Relaxed structures: Fr4IrO4

One point defect at a time was put into Fr4IrO4: Ir vacancy; Fr vacancy (6-fold site). The perfect cell has 36 atoms. Its lattice was held, and the atoms relaxed.

Fr4IrO4 (C2/m), spin-polarized, not the ground state, relaxed in PBEsol (our DFT code):
{"group": "C2/m", "cell": {"a": 10.685, "b": 6.714, "c": 6.859, "beta": 110.62}, "sites": [["Fr", "4i", 0.1125, 0.5, 0.8418], ["Fr", "4i", 0.1898, 0, 0.5826], ["Ir", "2a", 0, 0, 0], ["O", "8j", 0.1108, 0.2016, 0.1743]]}

Fr4IrO4 (C2/m), spin-polarized, not the ground state, relaxed in r2SCAN (VASP):
{"group": "C2/m", "cell": {"a": 10.804, "b": 6.816, "c": 6.948, "beta": 110.58}, "sites": [["Fr", "4i", 0.1125, 0.5, 0.8409], ["Fr", "4i", 0.1903, 0, 0.5826], ["Ir", "2a", 0, 0, 0], ["O", "8j", 0.11, 0.2001, 0.1734]]}

A neutral Ir vacancy in Fr4IrO4 (C2/m), 36-atom cell, spin-polarized, not the ground state, relaxed in PBEsol (our DFT code):
{"group": "C2/m", "cell": {"a": 13.717, "b": 13.427, "c": 10.685, "beta": 110.62}, "sites": [["Fr", "4i", 0.0618, 0.5, 0.3729], ["Fr", "4i", 0.0836, 0, 0.3684], ["Fr", "4i", 0.2102, 0, 0.7997], ["Fr", "4i", 0.232, 0.5, 0.8282], ["Fr", "8j", 0.0803, 0.235, 0.8974], ["Fr", "8j", 0.2081, 0.2641, 0.3209], ["Ir", "2b", 0, 0.5, 0], ["Ir", "4h", 0, 0.249, 0.5], ["O", "8j", 0.0831, 0.1506, 0.609], ["O", "8j", 0.086, 0.4026, 0.1061], ["O", "8j", 0.0895, 0.3472, 0.6002], ["O", "8j", 0.1109, 0.1331, 0.1548]]}

A neutral Ir vacancy in Fr4IrO4 (C2/m), 36-atom cell, spin-polarized, not the ground state, relaxed in r2SCAN (VASP) (doubtful):
{"group": "C2/m", "cell": {"a": 13.897, "b": 13.633, "c": 10.804, "beta": 110.58}, "sites": [["Fr", "4i", 0.0757, 0.5, 0.384], ["Fr", "4i", 0.0835, 0, 0.3818], ["Fr", "4i", 0.2077, 0, 0.8123], ["Fr", "4i", 0.212, 0.5, 0.8114], ["Fr", "8j", 0.0796, 0.2474, 0.8901], ["Fr", "8j", 0.2111, 0.2596, 0.3162], ["Ir", "2b", 0, 0.5, 0], ["Ir", "4h", 0, 0.248, 0.5], ["O", "8j", 0.0835, 0.1489, 0.6112], ["O", "8j", 0.0864, 0.4017, 0.1094], ["O", "8j", 0.0866, 0.3472, 0.6062], ["O", "8j", 0.1106, 0.1277, 0.144]]}

A neutral Fr vacancy (6-fold site) in Fr4IrO4 (C2/m), 36-atom cell, spin-polarized, not the ground state, relaxed in PBEsol (our DFT code):
35
Lattice="2.2995 6.7137 -6.4616 2.2995 -6.7137 -6.4616 -10.6833 0 0.1922" pbc="T T T"
Ir 4.49 0 -12.91
Fr 1.511 0 -10.195
Fr -0.054 -3.395 -9.114
Fr -0.054 3.395 -9.114
Fr -5.503 0 -8.957
O 1.528 -5.364 -7.619
O -3.633 -4.569 -7.624
O -3.633 4.569 -7.624
O 1.528 5.364 -7.619
O 1.59 -1.346 -7.548
O 1.59 1.346 -7.548
O -3.858 -1.924 -7.443
Fr -1.493 0 -7.419
O -3.858 1.924 -7.443
Fr -6.819 -3.368 -7.298
Fr -6.819 3.368 -7.298
Ir -2.997 -3.273 -6.412
Ir -2.997 3.273 -6.412
Ir -8.344 0 -6.227
O -2.144 -4.586 -5.359
Fr 0.709 -3.321 -5.423
Fr 0.709 3.321 -5.423
O -2.144 4.586 -5.359
O -2.311 -1.93 -5.247
Fr -4.652 0 -5.238
O -2.311 1.93 -5.247
O -7.853 -5.364 -5.092
O -7.593 -1.348 -5.116
O -7.593 1.348 -5.116
O -7.853 5.364 -5.092
Fr -5.984 -3.553 -3.708
Fr -0.595 0 -3.739
Fr -5.984 3.553 -3.708
Fr -7.569 0 -2.276
Fr -3.915 0 -0.871

A neutral Fr vacancy (6-fold site) in Fr4IrO4 (C2/m), 36-atom cell, spin-polarized, not the ground state, relaxed in r2SCAN (VASP):
35
Lattice="2.3253 6.8165 -6.5478 2.3253 -6.8165 -6.5478 -10.8027 0 0.1948" pbc="T T T"
Ir 4.541 0 -13.082
Fr 1.515 0 -10.328
Fr -0.049 -3.452 -9.236
Fr -0.049 3.452 -9.236
Fr -5.558 0 -9.075
O 1.558 -5.457 -7.72
O -3.66 -4.624 -7.725
O -3.66 4.624 -7.725
O 1.558 5.457 -7.72
O 1.614 -1.357 -7.647
O 1.614 1.357 -7.647
O -3.895 -1.962 -7.534
Fr -1.515 0 -7.531
O -3.895 1.962 -7.534
Fr -6.895 -3.417 -7.405
Fr -6.895 3.417 -7.405
Ir -3.029 -3.322 -6.498
Ir -3.029 3.322 -6.498
Ir -8.439 0 -6.309
Fr 0.717 -3.372 -5.487
Fr 0.717 3.372 -5.487
O -2.179 -4.644 -5.433
O -2.179 4.644 -5.433
O -2.341 -1.969 -5.324
Fr -4.707 0 -5.291
O -2.341 1.969 -5.324
O -7.956 -5.457 -5.161
O -7.687 -1.359 -5.185
O -7.687 1.359 -5.185
O -7.956 5.457 -5.161
Fr -6.055 -3.618 -3.762
Fr -0.602 0 -3.791
Fr -6.055 3.618 -3.762
Fr -7.649 0 -2.295
Fr -3.955 0 -0.885
